Relaxed point defects in SnW2O8 (P2/c)

Each is one defect in a periodic cell, named by the atoms that it adds and removes. Nearby atoms may have rearranged, and its site needn't be the most stable one. Unless it was free, the lattice is the bulk crystal's, which may come from another functional.

W in place of one O atom (O63Sn8W17, charge +8), loosely relaxed in r2SCAN:
88
Lattice="0.0773 5.8191 9.4113 -0.0773 5.8191 -9.4113 -9.8876 5.8191 -0.0049" pbc="T T T"
Sn -1.314 6.772 -6.961
O -3.052 6.668 -5.874
O -5.476 11.025 -5.927
O -7.896 12.45 -5.901
O -5.484 8.077 -5.803
O -7.765 9.457 -5.781
O -0.642 5.284 -5.727
O -0.415 8.134 -5.64
O -2.688 9.035 -5.253
W -1.331 3.882 -4.876
W -6.301 9.848 -4.888
W -3.999 7.718 -4.78
W -8.556 13.548 -4.681
O -7.171 8.248 -3.653
O -4.629 9.321 -3.731
O -9.536 9.396 -3.66
O -6.934 10.972 -3.601
O -4.28 6.544 -3.485
O -9.626 12.353 -3.456
O -2.005 5.174 -3.375
Sn -3.818 4.737 -2.398
Sn -8.374 10.466 -2.367
Sn -3.743 10.707 -2.389
W -1.05 6.388 -2.117
O -2.773 6.548 -1.352
O -0.455 7.878 -1.264
O -0.508 10.739 -1.259
O -5.386 5.044 -1.216
O -0.371 5.014 -1.192
O -5.432 10.69 -1.23
O -8.069 12.241 -1.238
O -3.1 12.245 -1.159
O -8.049 6.431 -1.115
O -5.217 8.036 -1.097
O -2.85 9.348 -1.068
O -5.259 13.977 -1.124
O -7.819 15.15 -1.062
O -0.266 2.434 -0.964
O -2.839 3.551 -0.989
O -7.734 9.276 -0.931
W -3.833 13.538 -0.184
W -3.809 7.767 -0.094
W -8.561 13.55 -0.11
W -8.703 7.667 -0.036
W -6.115 3.999 0.082
W -6.1 9.72 0.13
W -1.273 9.839 0.085
W -1.224 3.757 0.317
O -9.624 15.047 0.793
O -2.082 8.136 0.926
O -7.033 13.899 0.932
O -4.685 3.567 1.017
O -7.011 8.081 1.016
O -4.566 9.266 1
O -2.153 2.327 1.135
O -6.852 5.227 1.125
O -1.829 5.257 1.067
O -6.864 10.956 1.138
O -9.401 12.546 1.113
O -4.42 6.657 1.155
O -9.588 9.38 1.16
O -1.867 11.06 1.207
O -4.55 12.56 1.167
O -9.474 6.719 1.269
Sn -6.118 6.741 2.327
Sn -1.2 6.852 2.274
Sn -6.236 12.509 2.267
O -0.567 5.269 3.462
O -2.814 6.798 3.49
O -5.543 11.042 3.528
O -7.854 12.611 3.468
O -2.727 9.474 3.618
O -5.293 8.108 3.687
O -0.341 8.205 3.696
O -7.748 9.256 3.676
W -1.058 4.053 4.636
W -6.224 9.771 4.555
W -3.637 7.724 4.784
W -8.543 13.569 4.835
O -4.595 9.368 5.63
O -9.467 9.367 5.739
O -4.259 6.435 5.818
O -7.115 8.051 5.777
O -2.234 8.351 5.775
O -9.236 12.27 5.831
O -1.906 4.909 5.949
O -6.942 10.741 5.875
Sn -8.591 10.743 7.076

W in place of one O atom (O63Sn8W17, charge -2), loosely relaxed in r2SCAN:
88
Lattice="0.0773 5.8191 9.4113 -0.0773 5.8191 -9.4113 -9.8876 5.8191 -0.0049" pbc="T T T"
Sn -1.292 6.839 -7.023
O -2.986 6.722 -5.96
O -0.577 5.234 -5.924
O -5.449 10.861 -5.863
O -7.768 9.308 -5.782
O -5.394 8.083 -5.741
O -2.745 9.306 -5.686
O -7.946 12.414 -5.746
O -0.381 8.138 -5.646
W -1.29 4.02 -4.809
W -6.304 9.733 -4.836
W -3.785 7.74 -4.656
W -8.578 13.504 -4.539
O -4.535 6.486 -3.674
O -7.162 8.117 -3.661
O -9.532 9.392 -3.72
O -4.6 9.379 -3.714
O -7.012 10.836 -3.558
O -1.901 5.201 -3.536
O -2.284 7.923 -3.507
O -9.487 12.349 -3.365
Sn -8.634 10.687 -2.368
Sn -3.731 10.707 -2.373
Sn -3.87 5.053 -2.168
W -1.63 6.673 -2.106
O -0.54 5.085 -1.26
O -5.612 4.892 -1.191
O -8.079 6.437 -1.178
O -5.125 8.042 -1.229
O -5.382 10.721 -1.246
O -0.477 10.717 -1.203
O -3.028 12.262 -1.174
O -0.33 2.444 -1.106
O -0.489 7.848 -1.064
O -7.795 9.353 -1.111
O -8.018 12.248 -1.146
O -5.286 13.836 -1.059
O -2.798 9.443 -1.032
O -7.886 15.129 -1.035
O -2.901 3.524 -0.934
W -3.579 7.585 -0.388
W -8.751 7.751 -0.177
W -8.707 13.516 -0.1
W -3.799 13.516 -0.15
W -1.24 3.941 0.144
W -6.061 9.618 0.051
W -6.222 3.85 0.157
W -1.25 9.801 0.154
O -4.132 6.295 0.684
O -7.125 8.133 0.799
O -2.084 2.331 1.025
O -4.712 3.46 1.043
O -2.117 8.154 0.972
O -4.634 9.089 0.984
O -9.588 9.41 0.983
O -7.085 13.817 0.985
O -9.629 15.107 0.971
O -6.739 10.887 1.121
O -6.958 5.054 1.192
O -9.483 6.784 1.175
O -1.892 11.075 1.197
O -4.433 12.482 1.197
O -1.838 5.178 1.276
O -9.43 12.54 1.282
Sn -5.904 6.75 2.241
Sn -6.164 12.498 2.329
Sn -1.241 6.861 2.357
O -7.875 12.47 3.531
O -0.535 5.266 3.572
O -2.872 6.823 3.56
O -5.492 10.98 3.57
O -0.335 8.172 3.719
O -7.65 9.262 3.73
O -2.722 9.442 3.722
O -5.175 8.227 3.961
W -1.18 3.975 4.588
W -6.172 9.75 4.661
W -8.56 13.522 4.821
W -3.553 7.835 4.934
O -7.069 8.111 5.85
O -2.067 8.304 5.843
O -9.498 9.364 5.752
O -1.954 4.901 5.93
O -4.235 6.501 5.91
O -4.468 9.483 5.864
O -6.942 10.787 5.947
O -9.29 12.273 5.885
Sn -8.611 10.695 7.064

W in place of one O atom (O63Sn8W17, charge -4), loosely relaxed in r2SCAN:
88
Lattice="0.0773 5.8191 9.4113 -0.0773 5.8191 -9.4113 -9.8876 5.8191 -0.0049" pbc="T T T"
O -4.798 9.255 -8.351
Sn -1.266 6.818 -7.017
O -0.564 5.204 -5.96
O -2.963 6.707 -5.957
O -5.414 10.804 -5.894
O -5.378 8.049 -5.753
O -7.781 9.298 -5.809
O -7.907 12.467 -5.769
O -0.379 8.198 -5.713
O -2.771 9.318 -5.696
W -1.289 3.985 -4.85
W -6.31 9.713 -4.85
W -3.775 7.745 -4.683
W -8.569 13.58 -4.578
O -9.591 9.276 -3.881
O -4.468 6.493 -3.658
O -7.175 8.086 -3.713
O -4.602 9.356 -3.709
O -1.839 5.192 -3.562
O -2.227 7.982 -3.585
O -6.92 10.832 -3.588
O -9.585 12.584 -3.455
Sn -3.755 10.706 -2.386
Sn -8.619 10.633 -2.318
W -1.611 6.7 -2.164
Sn -3.822 5.028 -2.148
O -5.581 4.873 -1.19
O -5.123 8.001 -1.231
O -5.349 10.693 -1.188
O -0.497 10.747 -1.21
O -3.038 12.257 -1.187
O -0.273 2.523 -1.088
O -8.094 6.462 -1.148
O -0.466 7.911 -1.111
O -7.614 9.212 -1.052
O -2.8 9.44 -1.057
O -7.912 12.361 -1.1
O -0.957 5.232 -0.981
O -5.304 13.825 -1.043
O -7.894 15.182 -1.03
O -2.914 3.497 -0.892
W -3.556 7.575 -0.42
W -8.715 7.793 -0.107
W -3.809 13.493 -0.138
W -8.725 13.554 -0.107
W -6.035 9.565 0.092
W -1.254 9.811 0.145
W -6.223 3.846 0.163
W -1.252 3.896 0.222
O -4.035 6.239 0.622
O -2.094 8.144 0.938
O -2.113 2.254 1.048
O -7.095 8.091 0.959
O -4.588 8.995 1.001
O -9.513 9.381 1.014
O -7.102 13.854 1.019
O -9.635 15.165 0.981
O -6.731 10.842 1.147
O -6.931 5.075 1.188
O -9.475 6.736 1.182
O -1.928 11.064 1.193
O -4.445 12.446 1.199
O -9.478 12.528 1.215
O -1.88 5.041 1.458
Sn -5.845 6.73 2.262
Sn -1.287 6.803 2.321
Sn -6.184 12.481 2.319
O -2.934 6.806 3.533
O -7.916 12.443 3.457
O -0.548 5.285 3.615
O -0.39 8.118 3.607
O -5.472 10.998 3.598
O -7.656 9.352 3.735
O -2.759 9.413 3.706
O -5.213 8.241 3.963
W -1.201 3.973 4.595
W -6.18 9.783 4.7
W -8.588 13.51 4.763
W -3.575 7.84 4.907
O -9.495 9.451 5.733
O -2.089 8.292 5.828
O -1.984 4.92 5.925
O -4.254 6.507 5.904
O -7.066 8.193 5.859
O -4.463 9.493 5.867
O -9.305 12.289 5.874
O -6.93 10.855 5.969
Sn -8.614 10.748 7.074

W in place of one O atom (O63Sn8W17, charge +3, atomic moments summing to 0.9 μB), loosely relaxed in r2SCAN:
88
Lattice="0.0773 5.8191 9.4113 -0.0773 5.8191 -9.4113 -9.8876 5.8191 -0.0049" pbc="T T T"
Sn -1.284 6.82 -7.016
O -0.567 5.226 -5.911
O -2.969 6.685 -5.883
O -5.535 11.059 -5.874
O -7.864 12.519 -5.868
O -7.736 9.387 -5.776
O -5.382 8.133 -5.741
O -0.397 8.098 -5.637
O -2.734 9.244 -5.621
W -1.292 3.971 -4.87
W -6.292 9.812 -4.848
W -3.822 7.697 -4.657
W -8.582 13.484 -4.54
O -4.53 6.43 -3.665
O -7.148 8.151 -3.668
O -9.53 9.351 -3.709
O -4.589 9.36 -3.745
O -1.902 5.122 -3.537
O -7.02 10.82 -3.525
O -2.302 7.845 -3.429
O -9.493 12.317 -3.373
Sn -3.71 10.679 -2.384
Sn -3.83 4.936 -2.26
Sn -8.643 10.609 -2.341
W -1.583 6.633 -2.141
O -0.594 5.054 -1.282
O -5.389 10.683 -1.253
O -5.552 4.914 -1.204
O -8.056 6.414 -1.158
O -5.079 7.993 -1.2
O -0.479 10.687 -1.226
O -0.263 2.419 -1.05
O -0.447 7.858 -1.114
O -8.061 12.196 -1.107
O -3.074 12.227 -1.147
O -2.878 3.488 -0.961
O -7.758 9.327 -0.996
O -2.824 9.362 -1.01
O -5.29 13.887 -1.045
O -7.876 15.112 -0.999
W -3.667 7.639 -0.229
W -3.809 13.521 -0.166
W -8.697 7.712 -0.136
W -8.696 13.502 -0.086
W -6.075 9.722 0.111
W -1.254 9.815 0.148
W -6.189 3.936 0.17
W -1.223 3.889 0.203
O -6.987 8.076 0.949
O -9.633 15.092 0.941
O -4.699 3.545 1.04
O -2.096 8.15 0.995
O -4.587 9.236 0.96
O -9.585 9.439 1.039
O -7.082 13.885 0.987
O -2.088 2.346 1.053
O -1.878 5.269 1.117
O -4.398 6.6 1.066
O -6.765 10.988 1.14
O -6.866 5.218 1.201
O -9.447 6.787 1.212
O -1.888 11.1 1.182
O -9.442 12.512 1.213
O -4.475 12.563 1.239
Sn -6.071 6.789 2.323
Sn -6.164 12.568 2.334
Sn -1.237 6.855 2.362
O -0.548 5.246 3.506
O -2.871 6.776 3.524
O -5.528 11.017 3.531
O -7.831 12.558 3.476
O -5.261 8.13 3.715
O -0.32 8.167 3.704
O -7.695 9.287 3.719
O -2.718 9.432 3.673
W -1.148 3.972 4.568
W -6.194 9.751 4.581
W -8.536 13.528 4.836
W -3.581 7.765 4.876
O -9.461 9.315 5.727
O -4.514 9.396 5.725
O -7.068 8.061 5.808
O -2.119 8.226 5.781
O -9.236 12.234 5.843
O -1.918 4.847 5.94
O -4.253 6.454 5.876
O -6.925 10.723 5.92
Sn -8.595 10.67 7.058

W in place of one O atom (O63Sn8W17, charge +1, atomic moments summing to 1 μB), loosely relaxed in r2SCAN:
88
Lattice="0.0773 5.8191 9.4113 -0.0773 5.8191 -9.4113 -9.8876 5.8191 -0.0049" pbc="T T T"
Sn -1.298 6.819 -7.019
O -0.573 5.228 -5.905
O -2.981 6.697 -5.927
O -5.529 11.057 -5.892
O -7.838 12.525 -5.884
O -5.393 8.148 -5.757
O -7.756 9.38 -5.781
O -2.729 9.281 -5.663
O -0.389 8.108 -5.645
W -6.293 9.803 -4.873
W -1.292 3.997 -4.827
W -3.792 7.713 -4.644
W -8.576 13.48 -4.56
O -4.605 9.387 -3.762
O -4.572 6.451 -3.703
O -7.152 8.164 -3.667
O -9.527 9.364 -3.695
O -1.897 5.138 -3.506
O -7.01 10.815 -3.539
O -2.342 7.886 -3.447
O -9.447 12.305 -3.419
Sn -3.715 10.677 -2.388
Sn -8.632 10.643 -2.338
Sn -3.893 4.979 -2.24
W -1.664 6.639 -2.063
O -5.38 10.692 -1.251
O -5.606 4.906 -1.194
O -0.553 5.044 -1.244
O -8.059 6.419 -1.155
O -5.102 8.014 -1.184
O -0.469 10.686 -1.221
O -3.066 12.233 -1.166
O -0.284 2.386 -1.062
O -0.486 7.815 -1.072
O -8.028 12.221 -1.14
O -5.288 13.883 -1.052
O -2.888 3.491 -0.955
O -7.77 9.327 -1.004
O -2.812 9.386 -1.017
O -7.858 15.13 -0.996
W -3.623 7.6 -0.282
W -3.805 13.519 -0.169
W -8.72 7.72 -0.139
W -8.698 13.507 -0.105
W -6.052 9.685 0.096
W -1.25 9.799 0.148
W -6.201 3.919 0.192
W -1.24 3.913 0.187
O -6.997 8.068 0.945
O -2.086 2.326 1.033
O -4.693 3.525 1.038
O -4.391 6.517 1.014
O -2.113 8.156 1.002
O -4.595 9.207 0.987
O -9.592 9.404 1.019
O -7.07 13.878 1.002
O -9.631 15.091 0.953
O -6.739 10.962 1.133
O -6.883 5.202 1.221
O -1.873 5.211 1.212
O -9.455 6.774 1.212
O -1.883 11.085 1.181
O -4.47 12.543 1.219
O -9.422 12.526 1.27
Sn -6.021 6.786 2.278
Sn -6.16 12.564 2.332
Sn -1.214 6.857 2.355
O -0.527 5.259 3.545
O -2.856 6.792 3.527
O -5.52 11.002 3.521
O -7.823 12.541 3.508
O -5.249 8.131 3.713
O -0.324 8.174 3.729
O -7.688 9.289 3.698
O -2.722 9.439 3.707
W -1.155 3.97 4.57
W -6.194 9.745 4.577
W -8.541 13.532 4.84
W -3.571 7.783 4.876
O -9.458 9.318 5.727
O -4.524 9.399 5.737
O -7.063 8.077 5.795
O -2.111 8.229 5.797
O -1.925 4.867 5.935
O -4.248 6.467 5.87
O -6.93 10.732 5.906
O -9.238 12.247 5.866
Sn -8.588 10.667 7.065

W in place of one O atom (O63Sn8W17, charge +5, atomic moments summing to 0.9 μB), loosely relaxed in r2SCAN:
88
Lattice="0.0773 5.8191 9.4113 -0.0773 5.8191 -9.4113 -9.8876 5.8191 -0.0049" pbc="T T T"
Sn -1.307 6.819 -7.012
O -0.565 5.178 -6.006
O -7.929 12.454 -5.854
O -2.971 6.693 -5.84
O -7.731 9.385 -5.776
O -5.53 11.037 -5.846
O -5.384 8.122 -5.738
O -0.42 8.078 -5.613
O -2.745 9.233 -5.578
W -1.275 3.915 -4.978
W -6.297 9.794 -4.836
W -3.862 7.713 -4.659
W -8.527 13.556 -4.57
O -9.526 9.314 -3.763
O -1.823 5.114 -3.658
O -7.147 8.129 -3.666
O -4.595 9.347 -3.699
O -4.526 6.454 -3.637
O -6.989 10.806 -3.495
O -9.494 12.273 -3.417
O -2.321 7.872 -3.337
W -1.336 6.639 -2.401
Sn -8.656 10.577 -2.418
Sn -3.708 10.693 -2.387
Sn -3.718 4.978 -2.258
O -0.56 5.018 -1.347
O -0.472 10.73 -1.265
O -5.465 4.954 -1.206
O -0.448 7.853 -1.217
O -5.405 10.716 -1.168
O -8.068 12.195 -1.175
O -0.266 2.36 -1.053
O -8.028 6.41 -1.147
O -3.083 12.204 -1.13
O -5.278 13.899 -1.057
O -2.853 3.458 -0.98
O -7.801 9.332 -1.019
O -2.869 9.367 -0.954
O -7.84 15.12 -1.033
O -5.145 8.124 -0.946
W -3.809 13.518 -0.163
W -8.728 7.66 -0.102
W -8.64 13.494 -0.116
W -6.291 9.774 0.05
W -6.147 3.961 0.123
W -1.219 9.83 0.08
W -1.216 3.873 0.156
W -3.92 8.125 0.345
O -7.07 13.878 0.947
O -9.617 15.053 0.863
O -4.688 3.54 1.03
O -7.042 8.111 0.999
O -2.068 8.102 0.97
O -9.588 9.4 1.018
O -2.089 2.341 1.051
O -1.875 5.26 1.054
O -6.893 11.027 1.121
O -9.432 12.5 1.148
O -6.858 5.217 1.172
O -9.463 6.717 1.219
O -4.719 9.448 1.249
O -1.866 11.068 1.151
O -4.489 12.546 1.237
O -4.444 6.703 1.295
Sn -1.199 6.771 2.341
Sn -6.171 12.581 2.321
Sn -6.188 6.735 2.397
O -0.517 5.198 3.483
O -2.832 6.741 3.524
O -5.536 11.001 3.497
O -7.823 12.545 3.458
O -0.299 8.121 3.65
O -2.723 9.388 3.596
O -5.277 8.099 3.73
O -7.68 9.228 3.752
W -1.142 3.967 4.576
W -6.123 9.752 4.601
W -8.527 13.504 4.829
W -3.567 7.739 4.85
O -2.108 8.237 5.737
O -9.456 9.309 5.742
O -4.48 9.417 5.695
O -7.044 8.016 5.843
O -9.231 12.208 5.828
O -1.908 4.848 5.948
O -4.248 6.453 5.879
O -6.897 10.716 5.902
Sn -8.562 10.682 7.049

W in place of one O atom (O63Sn8W17, charge +7, atomic moments summing to 0.9 μB), loosely relaxed in r2SCAN:
88
Lattice="0.0773 5.8191 9.4113 -0.0773 5.8191 -9.4113 -9.8876 5.8191 -0.0049" pbc="T T T"
Sn -1.352 6.832 -7.015
O -5.529 10.99 -5.868
O -7.947 12.412 -5.944
O -0.689 5.246 -5.822
O -3.018 6.686 -5.824
O -5.403 8.053 -5.663
O -7.739 9.387 -5.749
O -0.455 8.084 -5.636
O -2.775 9.166 -5.472
W -1.356 3.89 -4.899
W -6.297 9.779 -4.819
W -8.546 13.566 -4.726
W -3.884 7.665 -4.6
O -9.577 9.318 -3.726
O -7.187 8.137 -3.629
O -4.602 9.285 -3.645
O -4.383 6.365 -3.488
O -6.978 10.82 -3.495
O -9.513 12.234 -3.513
O -2.015 5.089 -3.445
O -2.273 7.81 -3.304
Sn -3.769 4.617 -2.482
W -1.116 6.778 -2.409
Sn -8.624 10.553 -2.409
Sn -3.712 10.664 -2.35
O -0.506 5.121 -1.341
O -0.47 10.734 -1.255
O -5.29 5.018 -1.234
O -8.048 6.416 -1.156
O -0.424 7.902 -1.163
O -8.057 12.253 -1.207
O -0.242 2.435 -1.06
O -5.401 10.742 -1.138
O -3.077 12.224 -1.134
O -5.209 13.971 -1.092
O -7.788 15.136 -1.057
O -2.829 3.533 -1.027
O -7.787 9.342 -1.002
O -5.111 8.172 -0.9
O -2.834 9.372 -0.923
W -8.723 7.664 -0.1
W -8.521 13.531 -0.065
W -3.768 13.529 -0.145
W -6.051 3.988 0.05
W -1.175 3.922 0.14
W -6.287 9.788 0.07
W -1.183 9.849 0.116
W -3.904 8.187 0.406
O -9.557 15.077 0.861
O -2.092 2.389 1.018
O -4.647 3.572 1.03
O -1.846 5.322 1.009
O -7.046 8.103 0.99
O -2.034 8.136 0.997
O -9.583 9.446 1.037
O -6.978 13.902 0.952
O -6.831 5.219 1.077
O -6.902 11.048 1.134
O -9.379 12.541 1.149
O -9.503 6.744 1.214
O -1.854 11.073 1.193
O -4.486 12.569 1.222
O -4.4 6.714 1.291
O -4.736 9.485 1.31
Sn -6.172 6.674 2.335
Sn -1.165 6.788 2.329
Sn -6.166 12.569 2.342
O -0.549 5.193 3.47
O -2.818 6.693 3.497
O -5.532 10.982 3.494
O -7.837 12.573 3.463
O -7.748 9.226 3.635
O -2.755 9.378 3.607
O -5.316 8.042 3.679
O -0.354 8.156 3.684
W -6.201 9.719 4.527
W -1.155 3.988 4.6
W -3.641 7.627 4.785
W -8.55 13.517 4.843
O -4.617 9.265 5.61
O -9.485 9.292 5.728
O -4.282 6.362 5.846
O -7.109 8.002 5.754
O -2.256 8.254 5.758
O -6.925 10.684 5.845
O -9.252 12.197 5.812
O -1.915 4.861 5.969
Sn -8.576 10.683 7.037

W in place of one O atom (O63Sn8W17, charge +9, atomic moments summing to 0.8 μB), loosely relaxed in r2SCAN:
88
Lattice="0.0773 5.8191 9.4113 -0.0773 5.8191 -9.4113 -9.8876 5.8191 -0.0049" pbc="T T T"
Sn -1.322 6.78 -6.966
O -3.048 6.736 -5.858
O -5.483 11.02 -5.923
O -7.903 12.447 -5.919
O -5.505 8.078 -5.785
O -7.792 9.465 -5.8
O -0.663 5.291 -5.738
O -0.435 8.166 -5.647
O -2.686 9.054 -5.124
W -1.344 3.891 -4.877
W -6.336 9.85 -4.901
W -4.042 7.711 -4.736
W -8.535 13.549 -4.694
O -7.202 8.268 -3.651
O -4.637 9.325 -3.723
O -9.56 9.392 -3.67
O -6.964 10.973 -3.608
O -4.327 6.511 -3.48
O -9.656 12.391 -3.485
O -2.016 5.176 -3.383
Sn -3.811 4.708 -2.391
Sn -8.374 10.409 -2.365
Sn -3.767 10.722 -2.377
W -1.042 6.391 -2.133
O -2.769 6.558 -1.364
O -0.449 7.88 -1.268
O -0.528 10.732 -1.291
O -8.069 12.222 -1.252
O -5.371 5.042 -1.208
O -0.359 5.008 -1.214
O -5.447 10.676 -1.227
O -3.092 12.238 -1.152
O -8.046 6.42 -1.098
O -5.23 8.008 -1.089
O -2.865 9.345 -1.083
O -5.243 13.984 -1.12
O -7.818 15.154 -1.067
O -0.249 2.434 -0.964
O -2.823 3.545 -0.985
O -7.726 9.259 -0.913
W -8.545 13.543 -0.15
W -3.821 13.536 -0.174
W -3.816 7.747 -0.106
W -8.698 7.661 -0.019
W -6.095 3.994 0.091
W -6.099 9.715 0.147
W -1.332 9.836 0.079
W -1.209 3.763 0.309
O -9.616 15.106 0.735
O -2.067 8.153 0.926
O -7.028 13.895 0.913
O -4.669 3.566 1.03
O -7.009 8.076 1.029
O -4.556 9.255 0.994
O -2.146 2.335 1.132
O -6.842 5.221 1.127
O -1.806 5.268 1.059
O -6.867 10.956 1.146
O -9.408 12.612 1.111
O -4.4 6.646 1.158
O -9.582 9.375 1.165
O -1.898 11.063 1.197
O -4.542 12.562 1.175
O -9.486 6.709 1.274
Sn -6.107 6.734 2.325
Sn -1.204 6.849 2.278
Sn -6.238 12.514 2.262
O -0.548 5.271 3.471
O -2.811 6.783 3.491
O -5.53 11.051 3.525
O -7.856 12.614 3.467
O -2.736 9.463 3.615
O -5.287 8.107 3.678
O -0.349 8.205 3.693
O -7.745 9.258 3.676
W -6.206 9.773 4.543
W -0.995 4.057 4.654
W -3.635 7.72 4.779
W -8.563 13.563 4.824
O -4.593 9.358 5.625
O -4.256 6.424 5.812
O -7.095 8.024 5.763
O -2.24 8.35 5.775
O -9.431 9.378 5.75
O -9.242 12.258 5.827
O -6.92 10.734 5.869
O -1.869 4.892 6.004
Sn -8.553 10.759 7.072

W in place of one O atom (O63Sn8W17, charge -1, atomic moments summing to 2.8 μB), loosely relaxed in r2SCAN:
88
Lattice="0.0773 5.8191 9.4113 -0.0773 5.8191 -9.4113 -9.8876 5.8191 -0.0049" pbc="T T T"
Sn -1.266 6.815 -7.017
O -0.56 5.21 -5.946
O -2.967 6.722 -5.929
O -7.767 9.321 -5.776
O -5.449 10.872 -5.839
O -7.938 12.42 -5.763
O -5.388 8.084 -5.739
O -0.387 8.127 -5.651
O -2.755 9.297 -5.667
W -1.296 4.005 -4.832
W -6.313 9.741 -4.822
W -3.778 7.727 -4.646
W -8.569 13.509 -4.547
O -4.519 6.474 -3.665
O -7.17 8.118 -3.654
O -9.532 9.382 -3.715
O -4.598 9.351 -3.712
O -1.898 5.216 -3.609
O -2.259 7.948 -3.521
O -7.018 10.828 -3.542
O -9.48 12.345 -3.376
Sn -8.658 10.688 -2.373
Sn -3.73 10.714 -2.376
Sn -3.859 4.987 -2.175
W -1.638 6.652 -2.114
O -5.395 10.712 -1.254
O -5.594 4.896 -1.174
O -0.568 5.068 -1.248
O -8.062 6.444 -1.193
O -5.123 8.025 -1.227
O -0.476 10.749 -1.206
O -0.329 2.436 -1.089
O -0.485 7.92 -1.1
O -7.808 9.366 -1.112
O -8.037 12.22 -1.147
O -3.05 12.256 -1.147
O -5.273 13.846 -1.055
O -2.811 9.456 -1.032
O -7.877 15.113 -1.018
O -2.889 3.499 -0.911
W -3.617 7.642 -0.351
W -8.736 7.739 -0.17
W -8.716 13.498 -0.105
W -3.804 13.519 -0.128
W -6.106 9.676 0.068
W -1.238 9.812 0.143
W -6.217 3.851 0.172
W -1.206 3.884 0.169
O -4.095 6.324 0.7
O -7.12 8.156 0.798
O -2.126 8.176 0.976
O -4.66 9.137 0.97
O -9.559 9.373 1.018
O -7.064 13.814 1.003
O -9.626 15.106 0.963
O -2.073 2.316 1.055
O -4.699 3.473 1.053
O -6.763 10.94 1.139
O -6.963 5.048 1.203
O -1.824 5.189 1.2
O -9.461 6.758 1.171
O -1.89 11.084 1.189
O -4.468 12.5 1.231
O -9.448 12.532 1.284
Sn -5.941 6.742 2.269
Sn -1.248 6.86 2.347
Sn -6.168 12.529 2.341
O -2.882 6.811 3.542
O -7.836 12.496 3.52
O -0.555 5.258 3.554
O -5.512 11 3.556
O -0.33 8.161 3.712
O -7.65 9.257 3.728
O -2.728 9.433 3.702
O -5.179 8.233 3.944
W -1.181 3.975 4.589
W -6.17 9.757 4.65
W -8.561 13.524 4.82
W -3.558 7.82 4.914
O -9.493 9.365 5.738
O -7.061 8.106 5.841
O -2.078 8.303 5.825
O -4.482 9.466 5.847
O -1.956 4.912 5.925
O -4.243 6.496 5.905
O -9.276 12.257 5.86
O -6.934 10.772 5.952
Sn -8.605 10.681 7.074

W in place of one O atom (O63Sn8W17, charge -3, atomic moments summing to 0.9 μB), loosely relaxed in r2SCAN:
88
Lattice="0.0773 5.8191 9.4113 -0.0773 5.8191 -9.4113 -9.8876 5.8191 -0.0049" pbc="T T T"
Sn -1.27 6.82 -7.013
O -0.561 5.194 -5.973
O -2.976 6.701 -5.968
O -5.411 10.811 -5.896
O -5.386 8.04 -5.76
O -7.775 9.302 -5.811
O -7.902 12.469 -5.758
O -0.374 8.193 -5.706
O -2.772 9.302 -5.678
W -1.283 3.968 -4.873
W -6.305 9.719 -4.856
W -3.777 7.728 -4.675
W -8.572 13.58 -4.566
O -9.579 9.255 -3.894
O -7.182 8.082 -3.711
O -4.61 9.341 -3.709
O -1.817 5.163 -3.579
O -4.469 6.479 -3.648
O -2.211 7.966 -3.59
O -6.919 10.829 -3.59
O -9.597 12.586 -3.434
Sn -3.763 10.702 -2.389
Sn -8.621 10.612 -2.336
Sn -3.816 5.004 -2.166
W -1.585 6.676 -2.193
O -5.567 4.893 -1.18
O -8.071 6.457 -1.156
O -5.112 7.985 -1.212
O -5.357 10.676 -1.184
O -0.483 10.761 -1.208
O -3.052 12.25 -1.173
O -0.269 2.514 -1.089
O -0.458 7.939 -1.111
O -2.8 9.448 -1.056
O -7.927 12.342 -1.087
O -0.954 5.257 -0.963
O -7.612 9.215 -1.049
O -5.29 13.845 -1.05
O -7.885 15.165 -1.008
O -2.911 3.494 -0.904
W -3.567 7.603 -0.391
W -8.71 7.781 -0.128
W -8.739 13.539 -0.106
W -3.808 13.5 -0.138
W -6.062 9.595 0.12
W -1.248 9.822 0.14
W -6.209 3.864 0.167
W -1.248 3.905 0.23
O -4.012 6.257 0.638
O -2.1 8.156 0.945
O -2.114 2.262 1.043
O -7.105 8.114 0.969
O -4.601 9.019 1.006
O -9.52 9.419 0.999
O -7.094 13.858 1.018
O -9.636 15.159 0.977
O -4.712 3.45 1.063
O -6.936 5.081 1.192
O -9.475 6.767 1.184
O -6.739 10.887 1.162
O -1.922 11.074 1.186
O -9.491 12.514 1.203
O -4.479 12.464 1.201
O -1.905 5.034 1.469
Sn -5.876 6.737 2.281
Sn -1.301 6.794 2.319
Sn -6.179 12.51 2.316
O -7.877 12.46 3.433
O -2.943 6.799 3.533
O -0.552 5.279 3.611
O -0.385 8.103 3.594
O -5.497 11.017 3.587
O -7.659 9.35 3.742
O -2.761 9.405 3.7
O -5.22 8.242 3.956
W -1.2 3.972 4.599
W -6.175 9.785 4.687
W -8.579 13.502 4.756
W -3.577 7.827 4.907
O -9.494 9.446 5.738
O -2.088 8.273 5.815
O -9.287 12.266 5.848
O -1.986 4.916 5.93
O -4.264 6.504 5.908
O -7.069 8.192 5.863
O -4.466 9.484 5.859
O -6.921 10.837 5.975
Sn -8.603 10.732 7.077
